Relaxed point defects in Y3Pr2Pt2Bi (I-42m)

Each is one defect in a periodic cell, named by the atoms that it adds and removes. Nearby atoms may have rearranged, and its site needn't be the most stable one. Unless it was free, the lattice is the bulk crystal's, which may come from another functional.

One interstitial H atom (Bi2HPr4Pt4Y6), relaxed in PBEsol with the lattice free:
17
Lattice="-7.8897 0 0 0 -7.8897 0 11.8346 11.8345 6.8282" pbc="T T T"
Pr -2.698 -5.077 1.545
Pr -5.205 -2.57 1.545
Y -1.216 -1.088 1.545
Y 1.203 1.331 1.545
Pt 1.084 -0.969 3.381
Y 3.938 0.121 3.407
Pt -1.097 1.212 3.381
Pt 2.848 2.975 3.432
Y -0.006 4.066 3.407
Pt 5.029 5.157 3.432
Pr 1.247 1.375 5.268
Y 5.148 2.857 5.268
Y 2.729 5.276 5.268
Pr 6.63 6.758 5.269
H 3.938 4.066 6.821
Bi 7.883 4.066 6.821
Bi 3.938 8.011 6.821
